Relaxed surfaces of Ca2NiSi3 (Fddd)

Miller indices refer to the conventional cell with roughly a = 8.0 Å, b = 13.8 Å, c = 17.4 Å. A slab's termination, or an adsorbate's site, needn't be the most stable one. Unless it was free, the lattice is the bulk crystal's, which may come from another functional.

A (001) slab (16 Ca, 8 Ni and 24 Si atoms), relaxed in r2SCAN:
48
Lattice="7.9473 0 0 3.9737 6.8893 0 0 0 32.4445" pbc="T T F"
Ca 0 0 7.899
Ca 3.974 0 7.905
Ni 5.962 1.067 9.665
Si 1.984 1.181 9.72
Si 4.088 2.286 9.7
Si 7.83 2.292 9.675
Si 4.091 4.597 9.675
Si 7.833 4.603 9.7
Si 9.937 5.708 9.72
Ni 5.959 5.822 9.665
Ca 0 0 11.878
Ca 3.974 0 11.887
Ca 1.987 3.445 11.898
Ca 5.96 3.445 11.897
Si 1.922 1.183 14.035
Ni 7.949 2.296 14.05
Ni 3.972 4.594 14.05
Si 9.999 5.707 14.035
Si 6.026 1.185 14.064
Si 3.975 2.371 14.051
Si 7.946 4.518 14.051
Si 5.895 5.704 14.064
Ca 0 0 16.226
Ca 3.974 0 16.218
Ca 1.987 3.445 16.219
Ca 5.96 3.445 16.227
Ni 1.986 1.149 18.395
Si 5.959 1.074 18.394
Si 3.908 2.26 18.38
Si 8.012 2.262 18.409
Si 3.909 4.627 18.409
Si 8.013 4.63 18.38
Ni 9.935 5.74 18.395
Si 5.962 5.816 18.394
Ca 0 0 20.546
Ca 3.974 0 20.548
Ca 1.987 3.445 20.567
Ca 5.96 3.445 20.558
Si 5.846 1.159 22.744
Si 7.95 2.264 22.724
Si 3.971 4.626 22.724
Si 6.075 5.731 22.744
Si 2.104 1.153 22.769
Ni 3.972 2.378 22.779
Ni 7.949 4.512 22.779
Si 9.817 5.737 22.769
Ca 1.987 3.445 24.545
Ca 5.96 3.445 24.539

A (001) slab (16 Ca, 8 Ni and 24 Si atoms), relaxed in r2SCAN with the first 24 atoms held:
48
Lattice="7.9473 0 0 3.9737 6.8893 0 0 0 30.2779" pbc="T T F"
Ca 0 0 11.864
Ca 3.974 0 11.874
Ca 1.987 3.445 11.865
Ca 5.96 3.445 11.875
Si 1.921 1.183 14.032
Ni 7.947 2.293 14.046
Si 3.974 2.375 14.046
Si 7.947 4.514 14.046
Ni 3.974 4.596 14.046
Si 10 5.706 14.032
Si 6.027 1.183 14.06
Si 5.894 5.706 14.06
Ca 0 0 16.229
Ca 3.974 0 16.218
Ca 1.987 3.445 16.217
Ca 5.96 3.445 16.228
Si 5.96 1.07 18.4
Ni 1.987 1.151 18.4
Si 3.907 2.261 18.386
Si 8.014 2.261 18.414
Si 3.907 4.628 18.414
Si 8.014 4.628 18.386
Ni 9.934 5.738 18.4
Si 5.96 5.82 18.4
Ca 0 0 7.745
Ca 5.96 3.445 7.743
Ca 3.974 0 7.753
Ca 1.987 3.445 7.778
Ni 5.959 1.147 9.596
Ni 5.962 5.742 9.596
Si 1.989 1.086 9.719
Si 4.028 2.264 9.719
Si 7.893 2.266 9.694
Si 4.028 4.623 9.694
Si 7.893 4.625 9.719
Si 9.932 5.803 9.719
Ca 0 0 20.531
Ca 3.974 0 20.611
Ca 1.987 3.445 20.617
Ca 5.96 3.445 20.613
Ni 3.974 2.298 22.617
Ni 7.947 4.592 22.617
Si 2.036 1.175 22.81
Si 5.912 1.176 22.8
Si 7.946 2.352 22.802
Si 3.975 4.538 22.802
Si 6.009 5.713 22.8
Si 9.885 5.714 22.81

A (011) slab (16 Ca, 8 Ni and 24 Si atoms), relaxed in r2SCAN:
48
Lattice="7.9473 0 0 0 11.1033 0 0 0 23.9871" pbc="T T F"
Si 5.908 3.331 7.644
Si 0.052 8.883 7.644
Si 2.034 3.355 7.67
Si 3.926 8.907 7.67
Ca 0 0.939 7.948
Ca 5.96 6.491 7.948
Ca 3.973 0.925 7.964
Ca 1.988 6.477 7.964
Ni 3.976 4.065 8.319
Ni 1.985 9.617 8.319
Si 7.936 4.137 8.394
Si 5.972 9.688 8.394
Si 3.973 5.365 10.096
Si 1.988 10.917 10.096
Ni 0.001 5.501 10.157
Ni 5.96 11.053 10.157
Ca 1.977 2.992 10.692
Ca 5.967 2.999 10.685
Ca 3.983 8.543 10.692
Ca 7.941 8.55 10.685
Si 7.888 0.563 11.05
Si 6.02 6.115 11.05
Si 4.032 0.536 11.072
Si 1.929 6.087 11.072
Si 4.032 2.018 12.915
Si 7.888 1.991 12.938
Si 6.02 7.542 12.938
Si 1.929 7.57 12.915
Ca 3.983 5.114 13.296
Ca 7.941 5.107 13.302
Ca 1.977 10.666 13.296
Ca 5.967 10.658 13.302
Ni 5.96 2.604 13.83
Ni 0.001 8.156 13.83
Si 1.988 2.74 13.891
Si 3.973 8.292 13.891
Si 5.972 3.969 15.593
Si 7.936 9.521 15.593
Ni 1.985 4.04 15.668
Ni 3.976 9.592 15.668
Ca 0 1.615 16.039
Ca 3.973 1.629 16.023
Ca 1.988 7.18 16.023
Ca 5.96 7.166 16.039
Si 0.052 4.775 16.343
Si 3.926 4.751 16.317
Si 2.034 10.302 16.317
Si 5.908 10.326 16.343

A (113) slab (24 Ca, 12 Ni and 36 Si atoms), relaxed in r2SCAN:
72
Lattice="7.9532 0 0 -1.997 13.5076 0 0 0 28.3249" pbc="T T F"
Ca 2.019 6.87 7.621
Si 1.955 9.827 7.844
Si 5.844 9.38 7.88
Ni 3.859 8.853 8.435
Si -0.009 8.751 8.486
Ca 3.943 11.923 8.649
Ca -0.009 11.96 8.629
Si 2.033 1.603 8.942
Si 5.91 1.504 8.977
Si 0.015 0.601 9.504
Ni 3.96 0.705 9.491
Si 4.052 7.072 9.745
Ca -0.007 3.766 9.793
Ca 3.993 3.793 9.819
Ni 0.023 6.949 9.82
Si 1.948 6.123 10.531
Si 6.047 6.115 10.537
Ca 1.979 9.284 10.871
Ca 5.963 9.283 10.898
Si 1.979 12.537 10.938
Ni 5.95 12.408 10.959
Si -0.075 11.642 11.739
Si 4.026 11.639 11.746
Ca 1.985 1.225 11.993
Ca 5.969 1.236 12.015
Si 1.925 4.344 12.136
Si 6.021 4.372 12.156
Ni -0.003 3.522 12.881
Si 3.974 3.471 12.953
Ca -0.008 6.652 13.023
Ca 3.97 6.655 13.02
Si 4.03 9.798 13.241
Si -0.072 9.815 13.253
Si 1.974 8.865 13.993
Ni 5.958 8.943 13.958
Ca 1.982 12.099 14.16
Ca 5.954 12.11 14.165
Si 0.006 1.836 14.332
Ni 3.974 1.758 14.367
Si 2.052 0.886 15.072
Si 5.902 0.903 15.084
Ca 1.987 4.049 15.302
Ca 5.963 4.046 15.305
Ni 1.983 7.179 15.444
Si 5.959 7.23 15.372
Si 3.912 6.329 16.169
Si 0.055 6.357 16.189
Ca -0.005 9.476 16.332
Ca 3.964 9.465 16.31
Si 0.058 12.567 16.586
Si 3.91 12.569 16.579
Ca 3.969 1.418 17.427
Si 5.957 11.672 17.387
Ni 1.986 11.8 17.366
Ca 0.001 1.417 17.454
Si 0.032 4.578 17.794
Si 3.886 4.586 17.788
Ni 1.956 3.752 18.505
Ca 1.986 6.935 18.532
Ca 5.94 6.908 18.506
Si 5.881 3.629 18.58
Ni 5.973 9.996 18.834
Si 1.964 10.1 18.821
Si 4.023 9.197 19.348
Si -0.053 9.098 19.383
Ca -0.009 12.248 19.695
Ca 3.992 12.285 19.676
Si 1.989 1.95 19.839
Ni 6.073 1.848 19.89
Si 4.089 1.321 20.445
Si 0.025 0.874 20.481
Ca -0.039 3.831 20.704

A (012) slab (24 Ca, 12 Ni and 36 Si atoms), relaxed in r2SCAN:
72
Lattice="7.9473 0 0 3.9737 16.2994 0 0 0 27.9095" pbc="T T F"
Ca 8.089 7.722 7.708
Si 7.904 4.857 8.327
Si 3.855 5.266 8.3
Si 5.94 6.073 8.732
Ni 1.874 5.872 8.805
Ca 1.957 2.871 9.393
Ca 5.918 2.878 9.365
Ca 5.94 10.852 9.571
Si 2.082 7.794 9.895
Ni 6.015 8.02 9.873
Si 5.988 16.101 10.099
Si 9.872 16.169 10.126
Ni 3.947 0.761 10.497
Si 4.055 8.855 10.545
Si 7.973 8.901 10.464
Si 7.946 0.84 10.581
Ca 7.933 5.824 11.24
Ca 3.992 5.797 11.272
Ca 3.949 14.043 11.267
Ca 7.962 14.042 11.289
Si 3.964 2.6 11.735
Ni 7.937 2.745 11.759
Si 4.006 10.893 11.782
Si 7.916 10.914 11.772
Ni 5.958 11.868 12.298
Si 1.923 3.609 12.414
Si 6.005 3.63 12.384
Si 9.941 11.9 12.455
Ca 5.971 8.735 13.03
Ca 9.935 8.738 13.037
Ca 1.981 0.582 13.085
Ca 5.97 0.596 13.098
Si 1.925 5.655 13.627
Si 5.964 13.696 13.599
Ni 9.937 13.78 13.644
Si 6.016 5.641 13.657
Ni 7.944 6.585 14.265
Si 3.97 6.669 14.31
Si 3.918 14.724 14.252
Si 8.009 14.71 14.282
Ca 3.979 3.483 14.824
Ca 7.937 3.469 14.811
Ca 3.963 11.63 14.88
Ca 7.946 11.627 14.873
Si 7.902 0.436 15.525
Si 4.037 0.457 15.495
Si 7.941 8.465 15.455
Ni 3.977 8.497 15.612
Si 5.929 9.472 16.127
Si 9.966 9.451 16.137
Ni 5.971 1.321 16.151
Si 1.997 1.466 16.175
Ca 1.972 6.323 16.62
Ca 5.985 6.322 16.642
Ca 5.943 14.568 16.638
Ca 9.948 14.541 16.669
Si 5.962 3.226 17.328
Ni 2.014 3.305 17.412
Si 5.88 11.51 17.364
Si 9.909 11.464 17.445
Si 8.01 4.196 17.784
Si 3.946 4.264 17.811
Ni 3.919 12.345 18.037
Si 7.852 12.571 18.014
Ca 3.995 9.513 18.338
Ca 4.003 1.194 18.516
Ca 7.99 1.188 18.544
Ni 8.06 14.493 19.105
Si 3.994 14.292 19.178
Si 6.079 15.099 19.61
Si 9.978 15.508 19.583
Ca 9.793 12.643 20.201
